Relaxed structures from a DFT study of gaseous B(OMe)2; name: dimethoxoboron

They can include metastable forms and fragments. An ion may have rearranged or come apart. Learned potentials proposed many of the starting structures.

The neutral form of B(OMe)2 (1 B, 2 C, 6 H and 2 O atoms, doublet), relaxed in ωB97X-D3(BJ):
11
pbc="F F F"
B 0.025 -0.012 0.02
C -1.627 -0.518 1.73
O -1.259 -0.148 0.407
H -2.243 0.276 2.157
H -0.747 -0.674 2.358
H -2.211 -1.439 1.684
C 1.676 0.509 -1.685
O 0.335 0.344 -1.241
H 2.389 0.299 -0.883
H 1.807 1.537 -2.029
H 1.854 -0.174 -2.518

The anion of B(OMe)2 (1 B, 2 C, 6 H and 2 O atoms, charge -1, singlet), relaxed in ωB97X-D3(BJ):
11
pbc="F F F"
B 0.192 0.073 0.199
C -1.369 -1.025 1.696
O -1.019 -0.629 0.399
H -2.337 -0.584 1.975
H -0.611 -0.707 2.422
H -1.47 -2.119 1.743
C 1.365 1.023 -1.7
O 0.26 0.332 -1.19
H 2.062 1.296 -0.899
H 1.032 1.939 -2.21
H 1.895 0.401 -2.436
